Relaxed structures: P63/mmc LiNbO2(0001) on Fm-3m MgO(100)

6 cells of LiNbO2(0001) on 5 of MgO(100), with [2-1-10] along [011]; the film is strained by +2.2% and −1.7% in the plane and +0.1% along its normal. The learned potential PET-MAD placed the film on the substrate, for up to three pairs of terminations. DFT then relaxed up to 6 Å on each side of the interface, with the rest of the substrate held and the rest of the film rigid, and the same atoms of each slab alone.

The interface (24 Li, 45 Mg, 24 Nb and 93 O atoms), relaxed in r2SCAN+rVV10:
186
Lattice="2.9591 0 0 0 14.7953 0 0 0 51.84" pbc="T T F"
Mg 2.956 0 6.638
O 1.477 1.479 6.622
Mg 2.956 2.959 6.638
O 1.477 4.438 6.622
Mg 2.956 5.918 6.638
O 1.477 7.398 6.622
Mg 2.956 8.877 6.638
O 1.477 10.357 6.622
Mg 2.956 11.836 6.638
O 1.477 13.316 6.622
O 2.956 -0.001 8.745
Mg 1.477 1.479 8.726
O 2.956 2.958 8.745
Mg 1.477 4.438 8.726
O 2.956 5.918 8.745
Mg 1.477 7.398 8.726
O 2.956 8.877 8.745
Mg 1.477 10.357 8.726
O 2.956 11.836 8.745
Mg 1.477 13.316 8.726
Mg 2.957 0 10.821
O 1.478 1.479 10.838
Mg 2.957 2.959 10.821
O 1.478 4.438 10.838
Mg 2.957 5.918 10.821
O 1.478 7.397 10.838
Mg 2.957 8.877 10.821
O 1.478 10.356 10.838
Mg 2.957 11.836 10.821
O 1.478 13.315 10.838
O 0 0 12.921
Mg 1.48 1.479 12.921
O 0 2.959 12.921
Mg 1.48 4.439 12.921
O 0 5.918 12.921
Mg 1.48 7.398 12.921
O 0 8.877 12.921
Mg 1.48 10.357 12.921
O 0 11.836 12.921
Mg 1.48 13.316 12.921
Mg 0 0 15.013
O 1.48 1.479 15.013
Mg 0 2.959 15.013
O 1.48 4.439 15.013
Mg 0 5.918 15.013
O 1.48 7.398 15.013
Mg 0 8.877 15.013
O 1.48 10.357 15.013
Mg 0 11.836 15.013
O 1.48 13.316 15.013
O 0 0 17.105
Mg 1.48 1.479 17.105
O 0 2.959 17.105
Mg 1.48 4.439 17.105
O 0 5.918 17.105
Mg 1.48 7.398 17.105
O 0 8.877 17.105
Mg 1.48 10.357 17.105
O 0 11.836 17.105
Mg 1.48 13.316 17.105
Mg 0.001 0.006 19.201
O 1.48 1.491 19.214
Mg 0 2.961 19.212
O 1.48 4.427 19.214
Mg 0.001 5.913 19.202
O 1.48 7.396 19.193
Mg 0.001 8.885 19.197
O 1.48 10.357 19.193
Mg 0.001 11.827 19.197
O 1.48 13.319 19.195
O 0.001 0.015 21.278
Mg 1.48 1.491 21.327
Mg 1.48 4.436 21.331
O 0.001 5.908 21.277
Mg 1.48 7.418 21.268
O 0.001 8.887 21.288
Mg 1.48 10.356 21.315
O 0.001 11.825 21.287
Mg 1.48 13.289 21.267
O 0.001 2.959 21.373
Mg 0.001 6.01 23.319
O 1.481 7.4 23.322
O 1.481 13.309 23.319
Mg 0.001 14.712 23.3
Mg 0.001 8.825 23.424
O 1.481 10.357 23.432
Mg 0.001 11.88 23.435
O 1.48 1.428 23.5
Mg 0.001 2.966 23.535
O 1.481 4.499 23.477
Li 1.48 5.237 25.286
Li 1.48 10.442 25.263
Li 1.48 0.82 25.354
O 0 6.206 26.084
O 1.48 8.818 26.132
O 0.001 11.295 26.075
O 0 1.425 26.305
O 1.48 3.795 26.331
O 1.48 13.846 26.265
Nb 1.48 7.147 27.405
Nb 0.001 9.613 27.446
Nb 1.48 12.119 27.45
Nb 1.48 2.227 27.642
Nb 0 4.667 27.576
Nb 0 14.554 27.593
O 0 6.382 28.776
O 1.48 8.79 28.753
O 0 11.258 28.763
O 0 1.394 28.946
O 1.48 3.903 28.927
O 1.48 13.688 28.869
Li 1.476 5.519 30.125
Li 2.955 7.961 30.075
Li 1.486 10.432 30.078
Li 0.004 12.871 30.112
Li 1.478 0.552 30.161
Li 0.002 3.034 30.173
O 1.479 2.185 31.391
O 2.958 4.651 31.391
O 1.479 7.117 31.391
O 2.958 9.583 31.391
O 1.479 12.049 31.391
O 2.958 14.515 31.391
Nb 2.959 1.37 32.715
Nb 1.479 3.836 32.715
Nb 2.959 6.302 32.715
Nb 1.479 8.768 32.715
Nb 2.959 11.234 32.715
Nb 1.479 13.7 32.715
O 1.479 2.184 34.038
O 0 4.65 34.038
O 1.479 7.116 34.038
O 0 9.582 34.038
O 1.479 12.048 34.038
O 0 14.513 34.038
Li 1.481 0.551 35.307
Li 0.001 3.017 35.307
Li 1.481 5.483 35.307
Li 0.001 7.948 35.307
Li 1.481 10.414 35.307
Li 0.001 12.88 35.307
O 0.003 1.383 36.58
O 1.483 3.849 36.58
O 0.003 6.315 36.58
O 1.483 8.781 36.58
O 0.003 11.246 36.58
O 1.483 13.712 36.58
Nb 1.483 2.199 37.901
Nb 0.003 4.664 37.901
Nb 1.483 7.13 37.901
Nb 0.003 9.596 37.901
Nb 1.483 12.062 37.901
Nb 0.003 14.528 37.901
O 0.003 1.384 39.223
O 1.482 3.85 39.223
O 0.003 6.316 39.223
O 1.482 8.782 39.223
O 0.003 11.248 39.223
O 1.482 13.714 39.223
Li 1.486 0.552 40.493
Li 0.011 3.005 40.49
Li 1.486 5.484 40.493
Li 0.011 7.937 40.49
Li 1.486 10.416 40.493
Li 0.011 12.869 40.49
O 2.958 4.657 41.728
O 2.958 9.588 41.728
O 2.958 14.52 41.728
O 1.479 2.165 41.759
O 1.479 7.096 41.759
O 1.479 12.028 41.759
Nb 1.48 3.839 43.043
Nb 1.48 8.771 43.043
Nb 1.48 13.703 43.043
Nb 0 1.348 43.093
Nb 0 6.28 43.093
Nb 0 11.211 43.093
O 1.48 2.203 44.422
O 0 4.62 44.352
O 1.48 7.135 44.422
O 0 9.552 44.352
O 1.48 12.066 44.422
O 0 14.484 44.352
Li 0.001 3.03 45.258
Li 0.001 7.962 45.258
Li 0.001 12.893 45.258

The strained slab of P63/mmc LiNbO2(0001) alone (24 Li, 24 Nb and 48 O atoms), relaxed in r2SCAN+rVV10:
96
Lattice="2.9591 0 0 0 14.7953 0 0 0 33.6" pbc="T T F"
Li 1.478 0.571 6.798
Li 1.478 5.503 6.798
Li 1.478 10.434 6.798
O 2.957 1.371 7.668
O 1.478 3.902 7.741
O 2.957 6.303 7.668
O 1.478 8.834 7.741
O 2.957 11.235 7.668
O 1.478 13.766 7.741
Nb 1.477 2.24 9.001
Nb 2.957 4.686 9.043
Nb 1.477 7.172 9.001
Nb 2.957 9.617 9.043
Nb 1.477 12.104 9.001
Nb 2.957 14.549 9.043
O 2.957 1.421 10.333
O 2.957 6.353 10.333
O 2.957 11.285 10.333
O 1.477 3.867 10.353
O 1.477 8.798 10.353
O 1.477 13.73 10.353
Li 1.477 0.578 11.619
Li 2.956 3.031 11.62
Li 1.477 5.51 11.619
Li 2.956 7.963 11.62
Li 1.477 10.442 11.619
Li 2.956 12.894 11.62
O 1.475 2.199 12.883
O 2.955 4.664 12.883
O 1.475 7.13 12.883
O 2.955 9.596 12.883
O 1.475 12.062 12.883
O 2.955 14.528 12.883
Nb 2.955 1.383 14.206
Nb 1.475 3.849 14.206
Nb 2.955 6.315 14.206
Nb 1.475 8.781 14.206
Nb 2.955 11.247 14.206
Nb 1.475 13.713 14.206
O 1.476 2.197 15.53
O 2.955 4.663 15.53
O 1.476 7.129 15.53
O 2.955 9.595 15.53
O 1.476 12.061 15.53
O 2.955 14.527 15.53
Li 1.477 0.564 16.799
Li 2.957 3.03 16.799
Li 1.477 5.496 16.799
Li 2.957 7.962 16.799
Li 1.477 10.427 16.799
Li 2.957 12.893 16.799
O 2.959 1.396 18.071
O 1.479 3.862 18.071
O 2.959 6.328 18.071
O 1.479 8.794 18.071
O 2.959 11.26 18.071
O 1.479 13.725 18.071
Nb 1.479 2.212 19.393
Nb 2.959 4.678 19.393
Nb 1.479 7.143 19.393
Nb 2.959 9.609 19.393
Nb 1.479 12.075 19.393
Nb 2.959 14.541 19.393
O 2.958 1.397 20.715
O 1.479 3.863 20.715
O 2.958 6.329 20.715
O 1.479 8.795 20.715
O 2.958 11.261 20.715
O 1.479 13.727 20.715
Li 1.482 0.565 21.985
Li 0.007 3.018 21.982
Li 1.482 5.497 21.985
Li 0.007 7.95 21.982
Li 1.482 10.429 21.985
Li 0.007 12.882 21.982
O 2.955 4.67 23.22
O 2.955 9.601 23.22
O 2.955 14.533 23.22
O 1.475 2.178 23.251
O 1.475 7.11 23.251
O 1.475 12.041 23.251
Nb 1.476 3.852 24.535
Nb 1.476 8.784 24.535
Nb 1.476 13.716 24.535
Nb 2.955 1.361 24.585
Nb 2.955 6.293 24.585
Nb 2.955 11.224 24.585
O 2.955 4.633 25.843
O 2.955 9.565 25.843
O 2.955 14.497 25.843
O 1.477 2.216 25.914
O 1.477 7.148 25.914
O 1.477 12.079 25.914
Li 2.956 3.043 26.75
Li 2.956 7.975 26.75
Li 2.956 12.906 26.75
